Relaxed surfaces of FePt3 (Pm-3m)

Miller indices refer to the conventional cell with roughly a = 3.9 Å. A slab's termination, or an adsorbate's site, needn't be the most stable one. Unless it was free, the lattice is the bulk crystal's, which may come from another functional.

A (111) slab (10 Fe and 30 Pt atoms), relaxed in r2SCAN:
40
Lattice="5.5159 0 0 0 9.4744 0 0 0 23.1894" pbc="T T F"
Pt 1.357 2.392 7.123
Pt 4.159 2.392 7.123
Pt 0 4.727 7.12
Pt 1.401 7.13 7.123
Pt 4.115 7.13 7.123
Pt 2.758 9.464 7.12
Fe 2.758 4.728 7.203
Fe 0 9.465 7.203
Fe 0 3.143 9.275
Fe 2.758 7.88 9.275
Pt 1.38 0.766 9.373
Pt 4.136 0.766 9.373
Pt 2.758 3.127 9.376
Pt 1.378 5.503 9.373
Pt 4.138 5.503 9.373
Pt 0 7.864 9.376
Pt 0 1.526 11.595
Fe 2.758 1.526 11.595
Pt 1.379 3.894 11.595
Pt 4.137 3.894 11.595
Fe 0 6.263 11.595
Pt 2.758 6.263 11.595
Pt 1.379 8.632 11.595
Pt 4.137 8.632 11.595
Pt 1.38 2.286 13.817
Pt 4.136 2.286 13.817
Pt 0 4.662 13.814
Pt 1.378 7.023 13.817
Pt 4.138 7.023 13.817
Pt 2.758 9.399 13.814
Fe 2.758 4.646 13.914
Fe 0 9.383 13.914
Fe 0 3.061 15.986
Fe 2.758 7.798 15.986
Pt 1.357 0.659 16.066
Pt 4.159 0.659 16.066
Pt 2.758 3.062 16.07
Pt 1.401 5.397 16.066
Pt 4.115 5.397 16.066
Pt 0 7.799 16.07
